Relaxed structures: Pm-3m YPt3(111) on Fm-3m CoSi2(111)

3 cells of YPt3(111) on 7 of CoSi2(111), with [11-2] along [2-31]; the film is strained by −0.8% and −0.8% in the plane and +0.8% along its normal. The learned potential PET-MAD placed the film on the substrate, for up to three pairs of terminations. DFT then relaxed up to 6 Å on each side of the interface, with the rest of the substrate held and the rest of the film rigid, and the same atoms of each slab alone.

The interface (28 Co, 45 Pt, 56 Si and 15 Y atoms), relaxed in r2SCAN+rVV10:
144
Lattice="-1.8766 9.7513 0 -7.5065 -6.5009 0 0 0 35.84" pbc="T T F"
Si -7.512 -4.333 6.804
Si -5.635 -1.082 6.804
Si -1.882 -1.083 6.804
Si -7.512 2.168 6.804
Si -3.759 2.168 6.804
Si -5.635 5.418 6.804
Si -1.882 5.418 6.804
Co -5.634 -3.252 7.421
Co -7.511 -0.002 7.421
Co -3.757 -0.002 7.421
Co -0.004 -0.002 7.421
Co -5.634 3.248 7.421
Co -1.881 3.248 7.421
Co -3.757 6.499 7.421
Si -7.51 -2.167 8.198
Si -3.757 -2.167 8.198
Si -5.634 1.083 8.198
Si -1.881 1.083 8.198
Si -7.51 4.333 8.198
Si -3.757 4.333 8.198
Si -1.881 7.584 8.198
Si -5.633 -3.249 9.722
Si -7.509 0.002 9.722
Si -3.756 0.001 9.722
Si -0.003 0.001 9.722
Si -5.633 3.252 9.722
Si -1.879 3.252 9.722
Si -3.756 6.502 9.722
Co -7.513 -2.167 10.495
Co -3.76 -2.167 10.495
Co -5.637 1.084 10.495
Co -1.883 1.084 10.495
Co -7.513 4.334 10.495
Co -3.76 4.334 10.495
Co -1.883 7.585 10.495
Si -7.51 -4.333 11.261
Si -5.633 -1.083 11.261
Si -1.88 -1.083 11.261
Si -7.51 2.168 11.261
Si -3.757 2.168 11.261
Si -5.633 5.418 11.261
Si -1.88 5.418 11.261
Si -7.507 -2.156 12.79
Si -3.768 -2.159 12.789
Si -5.633 1.081 12.79
Si -1.885 1.095 12.788
Si -7.507 4.345 12.787
Si -3.758 4.338 12.806
Si -1.881 7.588 12.788
Co -7.505 -4.314 13.56
Co -5.636 -1.077 13.568
Co -1.893 -1.078 13.557
Co -7.503 2.17 13.556
Co -3.767 2.165 13.565
Co -5.636 5.438 13.562
Co -1.868 5.421 13.563
Si -0.007 0.012 14.236
Si -5.641 -3.224 14.347
Si -7.493 0.014 14.34
Si -3.77 -0.006 14.342
Si -1.885 3.249 14.323
Si -5.643 3.273 14.319
Si -3.747 6.515 14.316
Si -7.505 -4.311 15.826
Si -5.629 -1.081 15.845
Si -1.889 -1.087 15.821
Si -3.794 2.079 15.828
Si -7.491 2.173 15.823
Si -1.772 5.431 15.821
Si -5.689 5.502 15.821
Co -0.005 0.008 16.5
Co -1.917 3.218 16.645
Co -5.639 3.315 16.638
Co -3.696 6.492 16.63
Co -5.615 -3.188 16.685
Co -7.464 -0.021 16.669
Co -3.807 -0.014 16.677
Si -3.751 4.343 16.755
Si -1.89 1.017 17.272
Si -7.565 4.385 17.269
Si -1.807 7.62 17.27
Si -7.554 -2.282 17.36
Si -3.6 -2.135 17.372
Si -5.72 1.205 17.367
Pt -6.479 -3.82 19.222
Pt -2.853 -0.444 19.22
Pt -7.58 1.006 19.219
Pt -1.91 2.181 19.328
Pt -6.544 3.805 19.321
Pt -2.819 7.011 19.32
Y -5.636 -1.089 19.352
Y -0.005 -0.003 19.426
Pt -4.687 1.624 19.407
Pt -0.955 4.879 19.4
Pt -5.642 6.481 19.396
Y -3.759 4.33 19.512
Pt -6.256 -5.414 21.726
Y -8.122 -3.258 21.734
Pt -5.332 -2.706 21.746
Y -2.521 -2.149 21.732
Pt -7.198 -0.543 21.744
Pt -4.394 -0.013 21.75
Pt -1.582 0.541 21.724
Y -6.281 2.148 21.735
Pt -1.575 8.112 21.725
Pt -3.438 2.699 21.774
Pt -5.337 4.864 21.771
Pt -2.514 5.427 21.772
Y -5.014 -4.337 24.118
Pt -6.891 -2.17 24.118
Pt -4.076 -1.629 24.118
Pt -1.261 -1.087 24.118
Pt -5.953 0.538 24.118
Y -3.138 1.08 24.118
Pt -0.323 1.622 24.118
Pt -7.83 2.705 24.118
Pt -5.014 3.247 24.118
Pt -2.2 3.789 24.118
Pt -4.076 5.956 24.118
Y -1.261 6.497 24.118
Pt -6.598 -3.787 26.485
Pt -3.749 -3.238 26.485
Y -5.639 -1.085 26.471
Pt -2.821 -0.563 26.485
Y -0.01 -0.002 26.471
Pt -7.502 1.096 26.485
Pt -4.721 1.631 26.485
Pt -1.872 2.179 26.485
Pt -6.574 3.771 26.485
Y -3.763 4.332 26.471
Pt -0.944 4.854 26.485
Pt -2.844 7.048 26.485
Pt -6.275 -5.425 28.803
Pt -5.33 -2.695 28.801
Pt -7.192 -0.548 28.802
Pt -4.398 -0.007 28.803
Pt -1.562 0.536 28.802
Pt -3.454 2.722 28.801
Pt -5.316 4.87 28.802
Pt -2.521 5.41 28.803
Pt -1.577 8.14 28.801
Y -2.515 -2.168 29.059
Y -6.268 2.166 29.059
Y -0.638 3.249 29.059

The strained slab of Pm-3m YPt3(111) alone (45 Pt and 15 Y atoms), relaxed in r2SCAN+rVV10:
60
Lattice="-1.8766 9.7513 0 -7.5065 -6.5009 0 0 0 23.04" pbc="T T F"
Y -5.645 -1.091 6.618
Y -0.015 -0.008 6.618
Y -3.768 4.326 6.618
Pt -6.582 -3.8 6.844
Pt -4.706 1.617 6.844
Pt -2.829 7.035 6.844
Pt -3.751 -3.246 6.853
Pt -2.824 -0.57 6.853
Pt -7.504 1.088 6.853
Pt -1.874 2.172 6.853
Pt -6.578 3.764 6.853
Pt -0.948 4.847 6.853
Pt -6.285 -5.438 9.145
Pt -5.336 -2.698 9.145
Pt -7.192 -0.556 9.146
Pt -4.408 -0.02 9.145
Pt -1.562 0.528 9.146
Pt -3.459 2.719 9.145
Pt -5.316 4.862 9.146
Pt -2.531 5.397 9.145
Pt -1.583 8.137 9.145
Y -2.515 -2.175 9.159
Y -6.269 2.158 9.159
Y -0.639 3.242 9.159
Y -5.018 -4.343 11.52
Pt -6.895 -2.176 11.52
Pt -4.08 -1.634 11.52
Pt -1.265 -1.092 11.52
Pt -5.957 0.533 11.52
Y -3.142 1.075 11.52
Pt -0.327 1.617 11.52
Pt -7.833 2.7 11.52
Pt -5.018 3.242 11.52
Pt -2.204 3.784 11.52
Pt -4.08 5.95 11.52
Y -1.265 6.492 11.52
Pt -6.602 -3.792 13.887
Pt -3.753 -3.243 13.887
Y -5.643 -1.09 13.872
Pt -2.825 -0.568 13.886
Y -0.014 -0.007 13.872
Pt -7.506 1.091 13.887
Pt -4.725 1.625 13.887
Pt -1.876 2.174 13.887
Pt -6.578 3.766 13.886
Y -3.767 4.327 13.872
Pt -0.948 4.849 13.886
Pt -2.848 7.043 13.887
Pt -6.279 -5.43 16.205
Pt -5.334 -2.7 16.203
Pt -7.196 -0.553 16.204
Pt -4.402 -0.012 16.205
Pt -1.566 0.531 16.204
Pt -3.458 2.717 16.203
Pt -5.319 4.865 16.204
Pt -2.525 5.405 16.205
Pt -1.581 8.135 16.203
Y -2.519 -2.173 16.461
Y -6.272 2.161 16.461
Y -0.642 3.244 16.461
